Relaxed crystal structures

IrVO4 (Cc), relaxed in r2SCAN+rVV10:
{"group": "Cc", "cell": {"a": 5.751, "b": 9.282, "c": 5.401, "beta": 121.39}, "sites": [["Ir", "4a", 0, 0.1272, 0], ["V", "4a", 0.0385, 0.3718, 0.5241], ["O", "4a", 0.1316, 0.2759, 0.2932], ["O", "4a", 0.1752, 0.2215, 0.8049], ["O", "4a", 0.3438, 0.4767, 0.7102], ["O", "4a", 0.3684, 0.0355, 0.1888]]}
